Relaxed surfaces of CaCu4P2 (P42/mnm)

Miller indices refer to the conventional cell with roughly a = 7.3 Å, c = 3.9 Å. A slab's termination, or an adsorbate's site, needn't be the most stable one. Unless it was free, the lattice is the bulk crystal's, which may come from another functional.

A (211) slab (8 Ca, 32 Cu and 16 P atoms), relaxed in RPBE:
56
Lattice="8.3361 0 0 -3.5364 10.06 0 0 0 24.1993" pbc="T T F"
P 4.197 1.817 7.644
P 0.042 1.516 7.84
Cu 1.787 9.861 7.751
Cu 3.257 7.527 8.11
Ca -1.228 9.668 8.105
Cu 2.054 2.668 8.216
Ca 4.753 4.58 8.287
P 1.051 7.77 8.419
Cu -0.277 3.717 8.562
Cu 1.572 5.526 8.55
Cu -0.867 6.44 8.667
Cu 6.245 1.914 8.853
P 5.383 7.451 8.909
Cu 4.145 9.719 9.124
Cu 3.78 1.93 10.011
P 2.47 4.069 10.138
Cu 1.64 9.75 10.27
P 6.578 3.782 10.432
Cu 0.216 5.082 10.719
Ca 0.666 1.866 10.832
Cu 0.007 7.776 10.777
Cu 6.035 6.135 10.891
Ca 3.018 6.937 10.897
Cu -2.548 8.75 10.944
P 2.96 0.007 11.198
Cu 4.43 4.17 11.521
P 3.642 9.769 11.552
Cu 5.911 1.864 11.692
Cu 1.92 4.238 12.507
P 0.653 6.392 12.648
Cu 3.401 1.932 12.678
P 4.871 6.094 13.001
Cu -1.493 7.412 13.255
Ca 1.277 9.224 13.302
Cu -1.741 10.026 13.309
Ca -1.171 4.235 13.367
Cu 4.288 8.386 13.423
Cu 7.616 1.019 13.48
P 1.254 2.319 13.768
Cu 2.655 6.412 13.929
P 5.361 2.033 14.062
Cu 4.051 4.171 14.188
Cu 0.149 6.443 15.076
Cu 1.586 4.187 15.347
P -1.088 8.711 15.29
Cu -3.174 9.722 15.532
Cu 6.259 0.575 15.649
Cu -0.228 2.384 15.638
P 3.244 8.391 15.781
Ca 3.078 1.521 15.913
Cu 5.777 3.434 15.983
Ca 5.523 6.493 16.094
Cu 1.038 8.634 16.089
P -0.547 4.586 16.36
Cu 2.508 6.301 16.448
P 3.635 4.284 16.555

A (211) slab with H added as an adsorbate (8 Ca, 32 Cu, 1 H and 16 P atoms), relaxed in RPBE with the first 28 atoms held:
57
Lattice="8.3361 0 0 -3.5364 10.06 0 0 0 24.1993" pbc="T T F"
P 4.197 1.817 6.394
Cu 1.787 9.861 6.501
P 0.042 1.516 6.59
Cu 3.257 7.527 6.86
Ca -1.228 9.668 6.855
Cu 2.054 2.668 6.966
Ca 4.753 4.58 7.037
P 1.051 7.77 7.169
Cu -0.277 3.717 7.312
Cu 1.572 5.526 7.3
Cu -0.867 6.44 7.417
Cu 6.245 1.914 7.603
P 5.383 7.451 7.659
Cu 4.145 9.719 7.874
Cu 3.78 1.93 8.761
P 2.47 4.069 8.888
Cu 1.64 9.75 9.02
P 6.578 3.782 9.182
Cu 0.216 5.082 9.469
Cu 0.007 7.776 9.527
Ca 0.666 1.866 9.582
Cu 6.035 6.135 9.641
Ca 3.018 6.937 9.647
Cu -2.548 8.75 9.694
P 2.96 0.007 9.948
Cu 4.43 4.17 10.271
P 3.642 9.769 10.302
Cu 5.911 1.864 10.442
Cu 1.918 4.239 11.261
Cu 3.397 1.922 11.441
P 0.669 6.383 11.39
P 4.871 6.087 11.744
Cu -1.495 7.397 11.983
Ca -1.153 4.205 12.133
Ca 1.263 9.218 12.051
Cu -1.774 10.02 12.086
Cu 7.604 1.042 12.222
Cu 4.308 8.414 12.218
P 1.236 2.327 12.491
Cu 2.669 6.449 12.684
P 5.365 2.016 12.829
Cu 4.049 4.168 12.934
Cu 0.123 6.42 13.812
P -1.099 8.666 14.016
Cu 1.577 4.168 14.064
Cu 6.21 0.534 14.388
P 3.235 8.34 14.477
Cu -3.167 9.732 14.484
Cu -0.146 2.301 14.595
Ca 2.978 1.485 14.692
Cu 5.778 3.403 14.724
Ca 5.518 6.469 14.832
Cu 1.028 8.603 14.829
P -0.552 4.557 15.078
Cu 2.515 6.263 15.188
P 3.63 4.254 15.291
H 0.564 1.032 15.437

A (211) slab with H added as an adsorbate (8 Ca, 32 Cu, 1 H and 16 P atoms), relaxed in RPBE with the first 28 atoms held:
57
Lattice="8.3361 0 0 -3.5364 10.06 0 0 0 24.1993" pbc="T T F"
P 4.197 1.817 6.394
Cu 1.787 9.861 6.501
P 0.042 1.516 6.59
Cu 3.257 7.527 6.86
Ca -1.228 9.668 6.855
Cu 2.054 2.668 6.966
Ca 4.753 4.58 7.037
P 1.051 7.77 7.169
Cu -0.277 3.717 7.312
Cu 1.572 5.526 7.3
Cu -0.867 6.44 7.417
Cu 6.245 1.914 7.603
P 5.383 7.451 7.659
Cu 4.145 9.719 7.874
Cu 3.78 1.93 8.761
P 2.47 4.069 8.888
Cu 1.64 9.75 9.02
P 6.578 3.782 9.182
Cu 0.216 5.082 9.469
Cu 0.007 7.776 9.527
Ca 0.666 1.866 9.582
Cu 6.035 6.135 9.641
Ca 3.018 6.937 9.647
Cu -2.548 8.75 9.694
P 2.96 0.007 9.948
Cu 4.43 4.17 10.271
P 3.642 9.769 10.302
Cu 5.911 1.864 10.442
Cu 1.918 4.239 11.271
P 0.665 6.391 11.385
Cu 3.417 1.915 11.454
P 4.872 6.082 11.745
Cu -1.491 7.403 11.996
Ca -1.154 4.221 12.131
Ca 1.28 9.228 12.066
Cu -1.764 10.021 12.083
Cu 7.612 1.043 12.193
Cu 4.322 8.403 12.185
P 1.24 2.317 12.506
Cu 2.659 6.457 12.685
P 5.397 2 12.851
Cu 4.044 4.173 12.941
Cu 0.138 6.439 13.819
P -1.094 8.696 14.039
Cu 1.581 4.141 14.082
P 3.205 8.276 14.425
Cu -3.164 9.695 14.418
Cu 6.309 0.542 14.465
Cu -0.185 2.34 14.521
Ca 3.065 1.49 14.665
Cu 5.777 3.439 14.727
Ca 5.515 6.47 14.836
Cu 1.035 8.637 14.846
P -0.543 4.587 15.087
Cu 2.496 6.232 15.192
P 3.631 4.24 15.311
H 8.007 0.893 15.36

A (211) slab with H added as an adsorbate (8 Ca, 32 Cu, 1 H and 16 P atoms), relaxed in RPBE with the first 28 atoms held:
57
Lattice="8.3361 0 0 -3.5364 10.06 0 0 0 24.1993" pbc="T T F"
P 4.197 1.817 6.394
Cu 1.787 9.861 6.501
P 0.042 1.516 6.59
Cu 3.257 7.527 6.86
Ca -1.228 9.668 6.855
Cu 2.054 2.668 6.966
Ca 4.753 4.58 7.037
P 1.051 7.77 7.169
Cu -0.277 3.717 7.312
Cu 1.572 5.526 7.3
Cu -0.867 6.44 7.417
Cu 6.245 1.914 7.603
P 5.383 7.451 7.659
Cu 4.145 9.719 7.874
Cu 3.78 1.93 8.761
P 2.47 4.069 8.888
Cu 1.64 9.75 9.02
P 6.578 3.782 9.182
Cu 0.216 5.082 9.469
Cu 0.007 7.776 9.527
Ca 0.666 1.866 9.582
Cu 6.035 6.135 9.641
Ca 3.018 6.937 9.647
Cu -2.548 8.75 9.694
P 2.96 0.007 9.948
Cu 4.43 4.17 10.271
P 3.642 9.769 10.302
Cu 5.911 1.864 10.442
Cu 1.923 4.246 11.259
Cu 3.396 1.94 11.429
P 0.656 6.391 11.406
P 4.883 6.094 11.759
Cu -1.482 7.423 11.995
Ca -1.17 4.218 12.072
Ca 1.282 9.236 12.057
Cu -1.744 10.031 12.063
Cu 7.606 1.024 12.24
Cu 4.296 8.395 12.17
P 1.25 2.33 12.504
Cu 2.666 6.412 12.668
P 5.358 2.041 12.817
Cu 4.059 4.166 12.943
Cu 0.171 6.472 13.811
P -1.099 8.716 14.048
Cu 1.591 4.172 14.069
Cu -3.18 9.757 14.305
Cu 6.247 0.596 14.43
Cu -0.214 2.325 14.43
P 3.23 8.421 14.538
Ca 3.073 1.524 14.656
Ca 5.445 6.529 14.746
Cu 5.742 3.405 14.757
Cu 1.027 8.646 14.845
P -0.565 4.581 15.045
Cu 2.491 6.32 15.183
P 3.612 4.305 15.328
H -0.314 4.781 16.433
